Relaxed crystal structures

HgPo (Fm-3m), relaxed in r2SCAN:
{"group": "Fm-3m", "cell": {"a": 6.252}, "sites": [["Hg", "4a", 0, 0, 0], ["Po", "4b", 0.5, 0.5, 0.5]]}
